Relaxed structures: Im-3m Li(110) on C2/c Cu6Sn5(001)

15 cells of Li(110) on 3 of Cu6Sn5(001), with [3-3-1] along [010]; the film is strained by −2.7% and −4.6% in the plane and +2.0% along its normal. The learned potential PET-MAD placed the film on the substrate, for up to three pairs of terminations. DFT then relaxed up to 6 Å on each side of the interface, with the rest of the substrate held and the rest of the film rigid, and the same atoms of each slab alone.

The interface (Cu54Li75Sn45), relaxed in r2SCAN+rVV10:
174
Lattice="-3.9916 6.0363 0 -11.6969 -12.0727 0 0 0 38.4" pbc="T T F"
Sn -10.109 -8.274 7.051
Sn -7.541 -2.237 7.051
Sn -4.973 3.799 7.051
Sn -13.454 -7.502 7.42
Sn -10.885 -1.466 7.42
Sn -4.325 -1.466 7.42
Cu -13.841 -4.793 7.509
Cu -7.281 -4.793 7.509
Cu -4.713 1.244 7.509
Cu -9.233 -6.107 8.309
Cu -6.665 -0.07 8.309
Cu -0.105 -0.07 8.309
Sn -11.427 -4.508 8.431
Sn -4.867 -4.508 8.431
Sn -2.298 1.528 8.431
Cu -11.3 -7.199 9.241
Cu -8.731 -1.163 9.241
Cu -2.171 -1.163 9.241
Sn -11.024 -9.857 9.654
Cu -13.506 -5.998 9.696
Cu -6.946 -5.998 9.696
Sn -8.456 -3.82 9.654
Cu -4.378 0.039 9.696
Sn -5.888 2.216 9.654
Cu -13.267 -8.515 10.097
Cu -10.699 -2.478 10.097
Cu -4.139 -2.478 10.097
Sn -9.057 -7.382 10.668
Sn -6.489 -1.346 10.668
Sn -3.92 4.69 10.668
Cu -12.562 -3.97 10.975
Cu -6.002 -3.97 10.975
Cu -3.434 2.066 10.975
Sn -12.082 -6.559 11.789
Sn -9.513 -0.523 11.789
Sn -2.953 -0.523 11.789
Cu -14.464 -5.226 12.039
Cu -7.904 -5.226 12.039
Cu -5.335 0.81 12.039
Sn -12.843 -9.896 12.326
Sn -10.274 -3.86 12.326
Sn -7.706 2.177 12.326
Cu -9.788 -6.505 13.095
Cu -7.219 -0.469 13.095
Cu -0.659 -0.469 13.095
Sn -9.315 -9.151 13.422
Sn -6.747 -3.115 13.422
Sn -4.178 2.922 13.422
Cu -11.692 -7.945 14.012
Cu -9.123 -1.909 14.012
Cu -2.563 -1.909 14.012
Cu -11.427 -10.485 14.468
Sn -13.978 -6.627 14.468
Sn -7.418 -6.627 14.468
Cu -8.858 -4.449 14.468
Sn -4.849 -0.59 14.468
Cu -6.29 1.588 14.468
Cu -11.091 -3.21 14.923
Cu -4.531 -3.21 14.923
Cu -1.963 2.826 14.923
Sn -10.93 -5.849 15.489
Sn -8.355 0.188 15.5
Sn -1.799 0.185 15.503
Cu -13.167 -4.383 15.826
Cu -6.598 -4.376 15.839
Cu -4.04 1.655 15.841
Sn -11.399 -8.959 16.582
Sn -8.832 -2.912 16.584
Sn -6.275 3.112 16.598
Cu -15.079 -5.627 16.879
Cu -8.508 -5.633 16.856
Cu -5.946 0.404 16.884
Sn -8.234 -8.327 17.146
Sn -3.108 3.761 17.143
Sn -5.66 -2.283 17.171
Cu -10.441 -6.874 17.922
Cu -7.871 -0.831 17.938
Cu -1.312 -0.832 17.946
Sn -12.698 -5.418 18.246
Sn -6.124 -5.417 18.278
Sn -3.577 0.595 18.272
Cu -12.482 -8.026 18.815
Cu -9.924 -1.981 18.859
Cu -3.352 -2.001 18.866
Sn -9.593 -4.586 19.137
Sn -12.151 -10.61 19.226
Sn -7.004 1.441 19.235
Cu -14.727 -6.839 19.303
Cu -8.191 -6.826 19.267
Cu -5.616 -0.818 19.343
Cu -2.743 2.709 19.636
Cu -11.889 -3.298 19.694
Cu -5.317 -3.305 19.715
Sn -7.722 -2.124 20.448
Sn -5.065 3.833 20.419
Sn -10.224 -8.156 20.46
Cu -13.876 -4.757 20.525
Cu -7.335 -4.716 20.508
Cu -4.719 1.223 20.592
Li -11.532 -5.679 20.837
Li -2.329 0.271 20.9
Li -8.953 0.383 20.969
Li -13.215 -7.502 21.241
Li -4.129 -1.425 21.306
Li -10.809 -1.329 21.262
Li -9.703 -3.613 21.638
Li -15.426 -6.304 21.826
Li -8.91 -6.12 21.796
Li -11.947 -9.725 21.914
Li -6.345 -0.257 21.915
Li -6.879 2.359 21.853
Li -3.235 2.556 22.096
Li -12.619 -3.463 22.247
Li -6.051 -3.368 22.213
Li -8.807 -1.628 23.429
Li -10.918 -7.021 23.465
Li -4.065 0.563 23.734
Li -13.635 -6.041 23.919
Li -4.818 3.73 23.917
Li -8.157 -4.514 24.044
Li -5.382 -5.033 24.218
Li -1.185 0.51 24.249
Li -7.737 -7.401 24.259
Li -11.015 -4.229 24.319
Li -3.633 -2.172 24.286
Li -10.431 -9.54 24.413
Li -13.442 -8.788 24.381
Li -6.652 1.1 24.429
Li -6.287 -1.777 24.504
Li -11.473 -10.711 26.698
Li -9.134 -8.297 26.698
Li -12.024 -7.894 26.698
Li -6.795 -5.882 26.698
Li -9.685 -5.48 26.698
Li -12.575 -5.077 26.698
Li -4.455 -3.468 26.698
Li -7.345 -3.065 26.698
Li -10.235 -2.663 26.698
Li -2.116 -1.053 26.698
Li -5.006 -0.651 26.698
Li -7.896 -0.248 26.698
Li -2.667 1.764 26.698
Li -5.557 2.166 26.698
Li -3.217 4.581 26.698
Li -10.297 -9.503 29.147
Li -13.187 -9.101 29.147
Li -7.957 -7.089 29.147
Li -10.847 -6.686 29.147
Li -13.737 -6.284 29.147
Li -5.618 -4.674 29.147
Li -8.508 -4.272 29.147
Li -11.398 -3.869 29.147
Li -3.279 -2.259 29.147
Li -6.169 -1.857 29.147
Li -9.059 -1.455 29.147
Li -0.939 0.155 29.147
Li -3.829 0.557 29.147
Li -6.719 0.96 29.147
Li -4.38 3.374 29.147
Li -11.476 -10.698 31.542
Li -9.137 -8.284 31.542
Li -12.027 -7.882 31.542
Li -6.797 -5.869 31.542
Li -9.687 -5.467 31.542
Li -12.578 -5.065 31.542
Li -4.458 -3.455 31.542
Li -7.348 -3.052 31.542
Li -10.238 -2.65 31.542
Li -2.119 -1.04 31.542
Li -5.009 -0.638 31.542
Li -7.899 -0.235 31.542
Li -2.669 1.777 31.542
Li -5.559 2.179 31.542
Li -3.22 4.593 31.542

The strained slab of Im-3m Li(110) alone (Li75), relaxed in r2SCAN+rVV10:
75
Lattice="-3.9916 6.0363 0 -11.6969 -12.0727 0 0 0 23.04" pbc="T T F"
Li -11.452 -10.705 6.679
Li -9.113 -8.29 6.679
Li -12.003 -7.888 6.679
Li -6.774 -5.876 6.679
Li -9.664 -5.473 6.679
Li -12.554 -5.071 6.679
Li -4.434 -3.461 6.679
Li -7.324 -3.059 6.679
Li -10.214 -2.656 6.679
Li -2.095 -1.047 6.679
Li -4.985 -0.644 6.679
Li -7.875 -0.242 6.679
Li -2.646 1.77 6.679
Li -5.536 2.173 6.679
Li -3.196 4.587 6.679
Li -10.274 -9.507 9.073
Li -13.164 -9.105 9.073
Li -7.935 -7.093 9.073
Li -10.825 -6.69 9.073
Li -13.715 -6.288 9.073
Li -5.596 -4.678 9.073
Li -8.486 -4.276 9.073
Li -11.376 -3.873 9.073
Li -3.256 -2.264 9.073
Li -6.146 -1.861 9.073
Li -9.036 -1.459 9.073
Li -0.917 0.151 9.073
Li -3.807 0.553 9.073
Li -6.697 0.956 9.073
Li -4.358 3.37 9.073
Li -11.449 -10.719 11.517
Li -9.11 -8.304 11.517
Li -12 -7.902 11.517
Li -6.77 -5.89 11.517
Li -9.66 -5.487 11.517
Li -12.55 -5.085 11.517
Li -4.431 -3.475 11.517
Li -7.321 -3.073 11.517
Li -10.211 -2.67 11.517
Li -2.091 -1.061 11.517
Li -4.981 -0.658 11.517
Li -7.872 -0.256 11.517
Li -2.642 1.756 11.517
Li -5.532 2.159 11.517
Li -3.193 4.573 11.517
Li -10.272 -9.511 13.966
Li -13.162 -9.108 13.966
Li -7.933 -7.096 13.966
Li -10.823 -6.694 13.966
Li -13.713 -6.291 13.966
Li -5.593 -4.682 13.966
Li -8.484 -4.279 13.966
Li -11.374 -3.877 13.966
Li -3.254 -2.267 13.966
Li -6.144 -1.865 13.966
Li -9.034 -1.462 13.966
Li -0.915 0.147 13.966
Li -3.805 0.55 13.966
Li -6.695 0.952 13.966
Li -4.356 3.367 13.966
Li -11.452 -10.706 16.361
Li -9.112 -8.292 16.361
Li -12.002 -7.889 16.361
Li -6.773 -5.877 16.361
Li -9.663 -5.475 16.361
Li -12.553 -5.072 16.361
Li -4.434 -3.462 16.361
Li -7.324 -3.06 16.361
Li -10.214 -2.658 16.361
Li -2.094 -1.048 16.361
Li -4.984 -0.646 16.361
Li -7.874 -0.243 16.361
Li -2.645 1.769 16.361
Li -5.535 2.171 16.361
Li -3.196 4.586 16.361

The interface (Cu54Li75Sn45), relaxed in r2SCAN+rVV10:
174
Lattice="-3.9916 6.0363 0 -11.6969 -12.0727 0 0 0 38.4" pbc="T T F"
Sn -11.291 -4.771 6.832
Sn -4.731 -4.771 6.832
Sn -2.163 1.266 6.832
Cu -11.368 -7.269 7.458
Cu -8.8 -1.233 7.458
Cu -2.24 -1.233 7.458
Sn -10.939 -9.843 7.677
Sn -8.371 -3.807 7.677
Sn -5.802 2.23 7.677
Cu -13.493 -5.968 7.783
Cu -6.933 -5.968 7.783
Cu -4.365 0.068 7.783
Cu -13.319 -8.531 8.143
Cu -10.751 -2.495 8.143
Cu -4.191 -2.495 8.143
Sn -9.063 -7.261 8.562
Sn -6.494 -1.225 8.562
Sn -3.926 4.812 8.562
Cu -12.586 -3.913 9.107
Cu -6.026 -3.913 9.107
Cu -3.457 2.123 9.107
Sn -12.131 -6.53 9.915
Sn -9.562 -0.494 9.915
Sn -3.002 -0.494 9.915
Cu -14.484 -5.193 10.135
Cu -7.924 -5.193 10.135
Cu -5.356 0.843 10.135
Sn -12.812 -9.913 10.348
Sn -10.244 -3.877 10.348
Sn -7.675 2.159 10.348
Cu -9.79 -6.514 11.133
Cu -7.221 -0.478 11.133
Cu -0.661 -0.478 11.133
Sn -9.319 -9.104 11.483
Sn -6.751 -3.068 11.483
Sn -4.183 2.969 11.483
Cu -11.692 -7.945 12.073
Cu -9.123 -1.909 12.073
Cu -2.563 -1.909 12.073
Cu -11.427 -10.485 12.529
Sn -13.978 -6.627 12.529
Sn -7.418 -6.627 12.529
Cu -8.858 -4.449 12.529
Sn -4.849 -0.59 12.529
Cu -6.29 1.588 12.529
Cu -11.091 -3.21 12.984
Cu -4.531 -3.21 12.984
Cu -1.963 2.826 12.984
Sn -10.912 -5.869 13.574
Sn -8.344 0.167 13.574
Sn -1.784 0.167 13.574
Cu -13.162 -4.398 13.901
Cu -6.602 -4.398 13.901
Cu -4.033 1.638 13.901
Sn -11.414 -8.951 14.67
Sn -8.845 -2.915 14.67
Sn -6.277 3.122 14.67
Cu -15.076 -5.631 14.957
Cu -8.516 -5.631 14.957
Cu -5.948 0.405 14.957
Sn -8.209 -8.34 15.214
Sn -5.633 -2.316 15.227
Sn -3.072 3.736 15.216
Cu -10.445 -6.855 16.016
Cu -7.88 -0.79 16.005
Cu -1.297 -0.824 16.028
Sn -6.122 -5.388 16.334
Sn -3.518 0.623 16.303
Sn -12.679 -5.399 16.363
Cu -12.524 -8.029 16.905
Cu -9.974 -2.002 16.89
Cu -3.374 -1.986 16.932
Cu -14.754 -6.807 17.329
Cu -8.192 -6.81 17.311
Cu -5.591 -0.766 17.293
Sn -12.183 -10.646 17.411
Sn -9.662 -4.622 17.361
Sn -7.043 1.449 17.372
Cu -11.937 -3.319 17.819
Cu -5.351 -3.303 17.817
Cu -2.79 2.708 17.75
Sn -7.745 -2.091 18.326
Sn -10.307 -8.162 18.42
Sn -5.142 3.907 18.464
Cu -7.207 -4.721 18.744
Cu -4.625 1.282 18.715
Cu -13.791 -4.735 18.822
Sn -13.492 -7.499 19.538
Sn -10.858 -1.356 19.506
Cu -9.173 -6.029 19.638
Sn -4.257 -1.298 19.552
Cu -6.581 -0.053 19.582
Cu -0.04 -0.002 19.724
Sn -4.791 -4.682 20.067
Sn -2.335 1.433 20.084
Li -9.027 -3.593 20.218
Sn -11.62 -4.465 20.319
Cu -11.234 -6.991 20.579
Li -11.518 -9.535 20.68
Li -6.485 -2.698 20.709
Li -6.067 2.268 20.654
Cu -1.991 -1.16 20.783
Cu -8.561 -1.148 20.762
Li -9.152 -8.261 21.281
Li -13.772 -5.679 21.52
Li -7.232 -5.55 21.462
Li -3.715 3.734 21.555
Li -3.977 0.4 21.873
Li -10.481 -2.406 22.083
Li -3.976 -2.436 22.069
Li -6.565 -0.27 22.09
Li -9.891 -5.551 22.172
Li -0.828 0.482 22.249
Li -8.927 0.824 22.677
Li -12.066 -7.577 23.082
Li -7.796 -2.591 23.241
Li -12.471 -4.342 23.637
Li -5.792 2.404 23.866
Li -2.117 -0.926 24.207
Li -2.692 2.142 24.249
Li -9.212 -7.534 24.352
Li -14.756 -6.925 24.446
Li -11.308 -10.076 24.453
Li -7.138 -5.087 24.549
Li -4.902 -2.985 24.615
Li -10.245 -1.675 24.61
Li -4.873 -0.193 24.599
Li -9.892 -4.547 24.724
Li -7.711 0.057 24.821
Li -10.338 -8.912 26.947
Li -13.228 -8.51 26.947
Li -7.998 -6.498 26.947
Li -10.888 -6.095 26.947
Li -13.778 -5.693 26.947
Li -5.659 -4.083 26.947
Li -8.549 -3.681 26.947
Li -11.439 -3.278 26.947
Li -3.319 -1.669 26.947
Li -6.21 -1.266 26.947
Li -9.1 -0.864 26.947
Li -0.98 0.746 26.947
Li -3.87 1.148 26.947
Li -6.76 1.551 26.947
Li -4.421 3.965 26.947
Li -11.5 -10.118 29.396
Li -9.161 -7.704 29.396
Li -12.051 -7.302 29.396
Li -14.941 -6.899 29.396
Li -6.822 -5.289 29.396
Li -9.712 -4.887 29.396
Li -12.602 -4.485 29.396
Li -4.482 -2.875 29.396
Li -7.372 -2.472 29.396
Li -10.262 -2.07 29.396
Li -2.143 -0.46 29.396
Li -5.033 -0.058 29.396
Li -7.923 0.344 29.396
Li -2.694 2.357 29.396
Li -5.584 2.759 29.396
Li -10.34 -8.899 31.791
Li -13.23 -8.497 31.791
Li -8.001 -6.485 31.791
Li -10.891 -6.082 31.791
Li -13.781 -5.68 31.791
Li -5.662 -4.07 31.791
Li -8.552 -3.668 31.791
Li -11.442 -3.265 31.791
Li -3.322 -1.656 31.791
Li -6.212 -1.253 31.791
Li -9.102 -0.851 31.791
Li -0.983 0.759 31.791
Li -3.873 1.161 31.791
Li -6.763 1.564 31.791
Li -4.424 3.978 31.791

The interface (Cu54Li75Sn45), relaxed in r2SCAN+rVV10:
174
Lattice="-3.9916 6.0363 0 -11.6969 -12.0727 0 0 0 38.4" pbc="T T F"
Sn -11.519 -4.595 7.009
Sn -4.959 -4.596 7.009
Sn -2.39 1.441 7.009
Cu -9.274 -5.89 7.068
Cu -6.705 0.147 7.068
Cu -0.145 0.147 7.068
Cu -11.294 -7.148 7.774
Cu -8.726 -1.112 7.774
Cu -2.166 -1.112 7.774
Sn -10.89 -9.738 8.033
Sn -8.322 -3.702 8.033
Sn -5.754 2.334 8.033
Cu -13.524 -5.982 8.096
Cu -6.964 -5.982 8.096
Cu -4.395 0.054 8.096
Cu -13.242 -8.531 8.483
Cu -10.674 -2.495 8.483
Cu -4.114 -2.495 8.483
Sn -9 -7.396 9.113
Sn -6.431 -1.36 9.113
Sn -3.863 4.676 9.113
Cu -12.546 -3.967 9.469
Cu -5.985 -3.967 9.469
Cu -3.417 2.069 9.469
Sn -12.134 -6.554 10.24
Sn -9.566 -0.517 10.24
Sn -3.006 -0.517 10.24
Cu -14.485 -5.2 10.489
Cu -7.925 -5.2 10.489
Cu -5.357 0.836 10.489
Sn -12.794 -9.907 10.721
Sn -10.225 -3.871 10.721
Sn -7.657 2.166 10.721
Cu -9.8 -6.515 11.529
Cu -7.231 -0.478 11.529
Cu -0.671 -0.478 11.529
Sn -9.315 -9.151 11.857
Sn -6.747 -3.115 11.857
Sn -4.178 2.922 11.857
Cu -11.692 -7.945 12.447
Cu -9.123 -1.909 12.447
Cu -2.563 -1.909 12.447
Cu -11.427 -10.485 12.902
Sn -13.978 -6.627 12.902
Sn -7.418 -6.627 12.902
Cu -8.858 -4.449 12.902
Sn -4.849 -0.59 12.902
Cu -6.29 1.588 12.902
Cu -11.091 -3.21 13.358
Cu -4.531 -3.21 13.358
Cu -1.963 2.826 13.358
Sn -10.912 -5.869 13.948
Sn -8.344 0.167 13.948
Sn -1.784 0.167 13.948
Cu -13.162 -4.398 14.275
Cu -6.602 -4.398 14.275
Cu -4.033 1.638 14.275
Sn -11.414 -8.951 15.044
Sn -8.845 -2.915 15.044
Sn -6.277 3.122 15.044
Cu -15.077 -5.636 15.324
Cu -8.53 -5.641 15.316
Cu -5.945 0.403 15.299
Sn -8.208 -8.348 15.614
Sn -5.653 -2.306 15.562
Sn -3.066 3.729 15.605
Cu -10.457 -6.867 16.412
Cu -7.88 -0.821 16.39
Cu -1.299 -0.823 16.407
Sn -12.702 -5.409 16.725
Sn -6.135 -5.422 16.674
Sn -3.539 0.66 16.716
Cu -3.398 -1.984 17.241
Cu -12.543 -8.076 17.293
Cu -9.966 -2.016 17.307
Cu -5.609 -0.762 17.624
Cu -14.762 -6.85 17.73
Cu -8.201 -6.834 17.719
Sn -9.658 -4.633 17.734
Sn -7.046 1.44 17.698
Sn -12.193 -10.681 17.799
Cu -5.366 -3.314 18.094
Cu -11.924 -3.334 18.247
Cu -2.8 2.682 18.248
Sn -10.341 -8.141 18.802
Sn -7.719 -2.088 18.768
Sn -5.248 3.903 18.816
Cu -7.255 -4.705 19.067
Cu -13.759 -4.769 19.174
Cu -4.666 1.336 19.187
Sn -4.206 -1.331 19.777
Sn -13.358 -7.476 19.869
Sn -10.699 -1.257 19.875
Cu -6.582 -0.056 19.911
Cu -9.173 -6.055 20.031
Cu -4.077 5.917 20.055
Sn -4.904 -4.806 20.276
Sn -11.47 -4.73 20.621
Sn -2.362 1.254 20.633
Li -8.977 -3.515 20.701
Li -11.516 -9.788 20.789
Li -6.557 2.267 21.021
Li -8.967 -8.564 21.123
Li -6.18 -2.566 21.22
Li -3.948 3.413 21.188
Li -11.176 -7.256 21.512
Li -2.232 -1.276 21.552
Li -13.805 -5.751 21.808
Li -7.06 -5.422 21.834
Li -8.163 -0.833 21.811
Li -4.793 0.327 21.905
Li -10.691 -2.248 22.433
Li -13.393 -8.614 22.519
Li -9.651 -5.437 22.562
Li -0.699 0.329 22.822
Li -4.604 -4.156 23.227
Li -12.684 -4.281 23.675
Li -5.258 3.37 24.132
Li -7.029 -2.362 24.203
Li -3.009 1.47 24.206
Li -3.902 -1.436 24.285
Li -11.357 -9.517 24.352
Li -8.689 -7.598 24.435
Li -11.406 -6.645 24.432
Li -6.288 0.562 24.425
Li -14.411 -6.99 24.546
Li -7.602 -5.031 24.575
Li -9.384 -0.72 24.552
Li -10.024 -3.606 24.683
Li -10.118 -8.511 26.868
Li -12.495 -6.901 26.868
Li -9.357 -5.694 26.868
Li -14.871 -5.292 26.868
Li -6.219 -4.487 26.868
Li -11.733 -4.084 26.868
Li -8.596 -2.877 26.868
Li -5.458 -1.67 26.868
Li -10.972 -1.267 26.868
Li -2.32 -0.463 26.868
Li -7.834 -0.06 26.868
Li -4.697 1.147 26.868
Li -1.559 2.354 26.868
Li -7.073 2.757 26.868
Li -3.935 3.964 26.868
Li -11.691 -9.121 29.317
Li -8.553 -7.913 29.317
Li -14.067 -7.511 29.317
Li -10.929 -6.304 29.317
Li -7.792 -5.096 29.317
Li -13.306 -4.694 29.317
Li -4.654 -3.889 29.317
Li -10.168 -3.487 29.317
Li -7.03 -2.279 29.317
Li -3.893 -1.072 29.317
Li -9.407 -0.67 29.317
Li -0.755 0.135 29.317
Li -6.269 0.538 29.317
Li -3.131 1.745 29.317
Li -5.508 3.355 29.317
Li -10.129 -8.503 31.712
Li -12.505 -6.894 31.712
Li -9.368 -5.686 31.712
Li -14.882 -5.284 31.712
Li -6.23 -4.479 31.712
Li -11.744 -4.077 31.712
Li -8.606 -2.869 31.712
Li -5.469 -1.662 31.712
Li -10.983 -1.26 31.712
Li -2.331 -0.455 31.712
Li -7.845 -0.052 31.712
Li -4.707 1.155 31.712
Li -1.57 2.362 31.712
Li -7.084 2.764 31.712
Li -3.946 3.972 31.712
